Relaxed structures: Fm-3m BaF2(110) on Aea2 Si2CN4(100)

4 cells of BaF2(110) on 3 of Si2CN4(100), with [1-12] along [011]; the film is strained by −2.0% and −3.8% in the plane and +2.7% along its normal. The learned potential PET-MAD placed the film on the substrate, for up to three pairs of terminations. DFT then relaxed up to 6 Å on each side of the interface, with the rest of the substrate held and the rest of the film rigid, and the same atoms of each slab alone.

The interface (36 Ba, 21 C, 72 F, 84 N and 42 Si atoms), relaxed in r2SCAN+rVV10:
255
Lattice="-2.4176 6.9684 0 -12.0878 -6.9684 0 0 0 51.2" pbc="T T F"
N -12.821 -4.288 6.712
N -7.986 -4.288 6.712
N -5.568 2.68 6.712
N -12.619 0.836 7.137
N -7.784 0.836 7.137
N -2.949 0.836 7.137
Si -9.476 -4.636 7.205
N -12.24 -1.544 7.198
N -7.405 -1.544 7.198
C -12.375 -0.365 7.168
C -7.54 -0.365 7.168
C -2.705 -0.365 7.168
Si -7.058 2.332 7.205
Si -2.223 2.332 7.205
N -4.987 5.425 7.198
Si -12.109 -3.179 7.728
Si -7.274 -3.179 7.728
Si -4.857 3.79 7.728
N -10.425 -3.472 8.004
N -8.007 3.497 8.004
N -3.172 3.497 8.004
N -12.825 -3.228 9.343
N -7.99 -3.228 9.343
N -5.573 3.741 9.343
Si -9.669 -2.867 9.462
Si -7.252 4.102 9.462
Si -2.417 4.102 9.462
N -9.941 -1.205 9.646
N -5.106 -1.205 9.646
N -2.688 5.763 9.646
C -9.887 -0.038 9.945
C -5.052 -0.038 9.945
C -0.217 -0.038 9.945
N -12.316 -5.837 10.231
N -9.898 1.131 10.231
N -5.063 1.131 10.231
Si -12.084 -4.181 10.571
Si -9.666 2.788 10.571
Si -4.831 2.788 10.571
N -10.416 -3.779 10.73
N -7.999 3.19 10.73
N -3.163 3.19 10.73
N -12.825 -3.801 12.081
N -7.989 -3.801 12.081
N -5.572 3.167 12.081
Si -9.665 -4.153 12.236
Si -7.247 2.816 12.236
Si -2.412 2.816 12.236
N -12.362 1.196 12.62
N -7.527 1.196 12.62
N -2.692 1.196 12.62
C -12.33 0 12.761
C -7.495 0 12.761
C -2.66 0 12.761
N -12.362 -1.196 12.903
N -7.527 -1.196 12.903
N -2.692 -1.196 12.903
Si -12.082 -2.816 13.287
Si -7.247 -2.816 13.287
Si -4.83 4.153 13.287
N -10.407 -3.167 13.441
N -5.572 -3.167 13.441
N -3.154 3.801 13.441
N -12.825 -3.167 14.805
N -7.989 -3.167 14.805
N -5.572 3.801 14.805
Si -9.665 -2.816 14.959
Si -7.247 4.153 14.959
Si -2.412 4.153 14.959
N -9.944 -1.196 15.344
N -5.109 -1.196 15.344
N -2.692 5.772 15.344
C -9.913 0 15.485
C -5.077 0 15.485
C -0.242 0 15.485
N -12.362 -5.772 15.626
N -9.944 1.196 15.626
N -5.109 1.196 15.626
Si -12.082 -4.153 16.01
Si -7.247 -4.153 16.01
Si -4.83 2.816 16.01
N -10.407 -3.801 16.165
N -7.989 3.167 16.165
N -3.154 3.167 16.165
N -12.825 -3.801 17.528
N -7.989 -3.801 17.528
N -5.572 3.167 17.528
Si -9.665 -4.153 17.682
Si -7.247 2.816 17.682
Si -2.412 2.816 17.682
N -12.362 1.196 18.067
N -7.527 1.196 18.067
N -2.692 1.196 18.067
C -12.33 0 18.208
C -7.495 0 18.208
C -2.66 0 18.208
N -12.362 -1.196 18.349
N -7.527 -1.196 18.349
N -2.692 -1.196 18.349
Si -12.082 -2.816 18.734
Si -7.247 -2.816 18.734
Si -4.83 4.153 18.734
N -10.407 -3.167 18.888
N -5.572 -3.167 18.888
N -3.154 3.801 18.888
N -12.831 -3.186 20.237
N -7.985 -3.185 20.242
N -5.581 3.79 20.256
Si -9.652 -2.766 20.381
Si -4.829 -2.779 20.397
Si -2.418 4.148 20.417
N -9.823 -1.094 20.653
N -5.087 -1.14 20.758
N -2.712 5.784 20.793
C -5.107 0.039 21.014
C -0.174 0.005 20.961
C -9.866 0.052 21.002
N -12.192 -5.772 21.132
N -5.203 1.206 21.3
N -9.941 1.204 21.368
Si -12.038 -4.116 21.46
Si -7.267 -4.109 21.507
Si -4.851 2.863 21.525
N -10.389 -3.673 21.619
N -3.156 3.136 21.608
N -8.008 3.267 21.661
N -12.802 -3.643 22.943
N -8.013 -3.506 22.975
N -5.588 3.36 23.017
N -12.251 -0.827 23.089
Si -2.354 2.803 23.133
Si -9.73 -3.784 23.241
Si -7.27 3.196 23.244
N -2.266 1.075 23.345
C -12.271 0.355 23.373
N -7.702 -0.792 23.605
N -9.906 -5.444 23.675
Si -7.056 -2.314 23.671
C -2.32 -0.067 23.714
C -7.584 0.41 23.74
Si -12.016 -2.367 23.819
N -7.572 1.599 23.906
N -2.425 -1.197 24.156
N -10.458 -2.72 24.287
N -5.607 -2.68 24.314
Si -4.599 4.072 24.259
N -3.088 3.492 24.435
F -12.838 -2.124 25.222
F -5.453 3.752 25.633
Ba -10.624 -0.989 26.616
F -8.142 -0.236 26.627
Ba -1.405 2.439 26.562
Ba -3.709 -0.817 26.726
F -1.25 -0.093 26.747
F -10.817 1.596 26.664
Ba -8.442 2.364 26.688
F -3.838 1.656 26.811
F -11.712 -3.04 27.59
F -5.014 -2.633 27.881
F -12.035 -0.142 28.721
Ba -9.796 -4.466 28.778
F -7.328 -3.732 28.823
F -9.572 -1.801 28.843
F -7.317 1.523 28.843
F -2.451 3.364 28.775
F -4.859 5.221 28.842
Ba -2.392 5.964 28.834
F -12.216 -5.438 28.857
Ba -7.119 -1.106 28.915
Ba -4.957 2.628 28.89
F -4.806 0.033 28.952
Ba -10.885 -0.995 31.032
F -10.984 1.617 31.042
Ba -1.226 2.497 31.041
F -10.853 -3.611 31.068
F -13.345 -1.851 31.073
F -6.071 -1.893 31.148
Ba -3.634 -0.954 31.09
F -8.4 -0.162 31.066
F -1.156 -0.143 31.063
F -3.704 1.7 31.06
Ba -8.506 2.462 31.06
F -6.061 3.387 31.129
F -12.144 -5.336 33.313
Ba -9.69 -4.475 33.313
F -7.234 -3.611 33.313
F -9.727 -1.852 33.313
Ba -7.273 -0.991 33.313
F -12.07 -0.127 33.313
F -4.817 -0.127 33.313
F -7.309 1.633 33.313
Ba -4.855 2.494 33.313
F -2.399 3.357 33.313
F -4.892 5.117 33.313
Ba -2.438 5.978 33.313
F -10.861 -3.611 35.548
F -13.353 -1.852 35.549
F -6.101 -1.851 35.549
Ba -10.899 -0.991 35.549
Ba -3.646 -0.991 35.549
F -8.443 -0.127 35.548
F -1.191 -0.127 35.548
F -10.936 1.633 35.549
F -3.683 1.633 35.549
Ba -8.482 2.494 35.549
Ba -1.229 2.494 35.549
F -6.026 3.357 35.548
F -12.144 -5.336 37.785
Ba -9.69 -4.475 37.785
F -7.234 -3.611 37.784
F -9.727 -1.852 37.785
Ba -7.273 -0.991 37.785
F -12.07 -0.127 37.784
F -4.817 -0.127 37.784
F -7.309 1.633 37.785
Ba -4.855 2.494 37.785
F -2.399 3.357 37.784
F -4.892 5.117 37.785
Ba -2.438 5.978 37.785
F -10.85 -3.615 40.039
F -13.36 -1.85 40.039
F -6.107 -1.85 40.039
Ba -10.899 -0.991 40.014
Ba -3.647 -0.991 40.014
F -8.433 -0.131 40.039
F -1.18 -0.131 40.039
F -10.943 1.634 40.039
F -3.69 1.634 40.039
Ba -8.482 2.493 40.014
Ba -1.229 2.493 40.014
F -6.015 3.353 40.039
F -12.155 -5.328 42.262
Ba -9.691 -4.476 42.325
F -7.221 -3.622 42.264
F -9.737 -1.844 42.262
Ba -7.273 -0.992 42.325
F -12.056 -0.137 42.264
F -4.803 -0.137 42.264
F -7.32 1.64 42.262
Ba -4.855 2.492 42.325
F -2.386 3.347 42.264
F -4.902 5.124 42.262
Ba -2.438 5.976 42.325
Ba -10.898 -0.992 44.393
Ba -3.645 -0.992 44.393
Ba -8.48 2.492 44.393
Ba -1.227 2.492 44.393
F -10.921 -3.558 44.47
F -13.285 -1.912 44.467
F -6.033 -1.912 44.467
F -8.503 -0.074 44.47
F -1.251 -0.074 44.47
F -10.868 1.573 44.467
F -3.615 1.573 44.467
F -6.086 3.41 44.47

The strained slab of Fm-3m BaF2(110) alone (36 Ba and 72 F atoms), relaxed in r2SCAN+rVV10:
108
Lattice="-2.4176 6.9684 0 -12.0878 -6.9684 0 0 0 32" pbc="T T F"
F -10.916 -3.563 7.079
F -13.281 -1.916 7.082
F -6.028 -1.917 7.082
F -8.499 -0.079 7.079
F -1.246 -0.079 7.079
F -10.864 1.568 7.082
F -3.611 1.568 7.082
F -6.081 3.405 7.079
Ba -10.893 -0.997 7.156
Ba -3.64 -0.997 7.156
Ba -8.475 2.487 7.156
Ba -1.223 2.487 7.156
Ba -9.686 -4.481 9.225
Ba -7.268 -0.997 9.225
Ba -4.851 2.487 9.225
Ba -2.433 5.972 9.225
F -12.151 -5.333 9.287
F -7.216 -3.626 9.285
F -9.733 -1.849 9.287
F -12.051 -0.142 9.285
F -4.799 -0.142 9.285
F -7.316 1.635 9.287
F -2.381 3.342 9.285
F -4.898 5.12 9.287
F -10.846 -3.619 11.511
F -13.356 -1.854 11.511
F -6.104 -1.854 11.511
Ba -10.895 -0.996 11.534
Ba -3.643 -0.996 11.534
F -8.429 -0.135 11.511
F -1.176 -0.135 11.511
F -10.939 1.63 11.511
F -3.686 1.63 11.511
Ba -8.478 2.488 11.534
Ba -1.225 2.488 11.534
F -6.011 3.349 11.511
F -12.14 -5.34 13.764
Ba -9.686 -4.479 13.765
F -7.23 -3.616 13.764
F -9.723 -1.856 13.764
Ba -7.269 -0.995 13.765
F -12.066 -0.132 13.764
F -4.813 -0.132 13.764
F -7.305 1.628 13.764
Ba -4.851 2.489 13.765
F -2.395 3.353 13.764
F -4.888 5.112 13.764
Ba -2.433 5.973 13.765
F -10.857 -3.616 16
F -13.349 -1.856 16
F -6.096 -1.856 16
Ba -10.895 -0.995 16
Ba -3.642 -0.995 16
F -8.439 -0.132 16
F -1.186 -0.132 16
F -10.931 1.628 16
F -3.679 1.628 16
Ba -8.477 2.489 16
Ba -1.225 2.489 16
F -6.022 3.353 16
F -12.14 -5.34 18.236
Ba -9.686 -4.479 18.236
F -7.23 -3.616 18.235
F -9.723 -1.856 18.236
Ba -7.269 -0.995 18.236
F -12.066 -0.132 18.235
F -4.813 -0.132 18.235
F -7.305 1.628 18.236
Ba -4.851 2.489 18.236
F -2.395 3.353 18.235
F -4.888 5.112 18.236
Ba -2.433 5.973 18.236
F -10.846 -3.619 20.49
F -13.356 -1.854 20.49
F -6.103 -1.854 20.49
Ba -10.895 -0.996 20.465
Ba -3.643 -0.996 20.465
F -8.429 -0.135 20.49
F -1.176 -0.135 20.49
F -10.938 1.63 20.49
F -3.686 1.63 20.49
Ba -8.478 2.488 20.465
Ba -1.225 2.488 20.465
F -6.011 3.349 20.49
F -12.151 -5.333 22.713
F -7.217 -3.626 22.715
F -9.733 -1.849 22.713
F -12.052 -0.142 22.715
F -4.799 -0.142 22.715
F -7.315 1.635 22.713
F -2.382 3.342 22.715
F -4.898 5.12 22.713
Ba -9.686 -4.481 22.776
Ba -7.269 -0.997 22.776
Ba -4.851 2.488 22.776
Ba -2.434 5.972 22.776
Ba -10.893 -0.997 24.844
Ba -3.641 -0.997 24.844
Ba -8.476 2.487 24.844
Ba -1.223 2.487 24.844
F -10.917 -3.563 24.921
F -13.281 -1.916 24.918
F -6.029 -1.916 24.918
F -8.499 -0.079 24.921
F -1.246 -0.079 24.921
F -10.864 1.568 24.918
F -3.611 1.568 24.918
F -6.082 3.405 24.921
